Relaxed crystal structures

Zr3CoP2 (Pnma), relaxed in r2SCAN:
{"group": "Pnma", "cell": {"a": 10.457, "b": 3.685, "c": 10.408}, "sites": [["Zr", "4c", 0.0521, 0.25, 0.1217], ["Zr", "4c", 0.2071, 0.25, 0.7999], ["Zr", "4c", 0.3811, 0.25, 0.0633], ["Co", "4c", 0.131, 0.25, 0.3732], ["P", "4c", 0.3088, 0.25, 0.4968], ["P", "4c", 0.4721, 0.25, 0.8121]]}

ErZr3Ir2 (Pmc21), relaxed in r2SCAN:
{"group": "Pmc2_1", "cell": {"a": 4.551, "b": 8.202, "c": 6.795}, "sites": [["Er", "2a", 0, 0.0731, 0], ["Zr", "2a", 0, 0.3359, 0.363], ["Zr", "2b", 0.5, 0.171, 0.6571], ["Zr", "2b", 0.5, 0.4234, 0.0187], ["Ir", "2a", 0, 0.3406, 0.7561], ["Ir", "2b", 0.5, 0.1697, 0.2644]]}

ErZr3Ir2 (Fd-3m), relaxed in r2SCAN:
{"group": "Fd-3m", "origin": 2, "cell": {"a": 12.665}, "sites": [["Er", "16d", 0.5, 0.5, 0.5], ["Zr", "48f", 0.3108, 0.125, 0.125], ["Ir", "32e", 0.271, 0.271, 0.271]]}

Zr3CoAs2 (Pnma), relaxed in r2SCAN:
{"group": "Pnma", "cell": {"a": 10.776, "b": 3.793, "c": 10.554}, "sites": [["Zr", "4c", 0.0506, 0.25, 0.1209], ["Zr", "4c", 0.2188, 0.25, 0.7923], ["Zr", "4c", 0.3808, 0.25, 0.0592], ["Co", "4c", 0.1289, 0.25, 0.3721], ["As", "4c", 0.3101, 0.25, 0.4984], ["As", "4c", 0.4818, 0.25, 0.8087]]}

Zr3TaSi2 (Fmm2), relaxed in r2SCAN:
{"group": "Fmm2", "cell": {"a": 5.24, "b": 9.051, "c": 9.288}, "sites": [["Zr", "4a", 0, 0, 0], ["Zr", "8c", 0, 0.1582, 0.3432], ["Ta", "4a", 0, 0, 0.6843], ["Si", "8b", 0.25, 0.25, 0.0957]]}

MgZr3Tc2 (P4/mmm), relaxed in r2SCAN:
{"group": "P4/mmm", "cell": {"a": 3.327, "c": 10.561}, "sites": [["Mg", "1a", 0, 0, 0], ["Zr", "1d", 0.5, 0.5, 0.5], ["Zr", "2h", 0.5, 0.5, 0.2003], ["Tc", "2g", 0, 0, 0.3392]]}

MgZr3Tc2 (Fd-3m), relaxed in r2SCAN:
{"group": "Fd-3m", "origin": 2, "cell": {"a": 12.21}, "sites": [["Mg", "16d", 0.5, 0.5, 0.5], ["Zr", "48f", 0.3187, 0.125, 0.125], ["Tc", "32e", 0.2878, 0.2878, 0.2878]]}
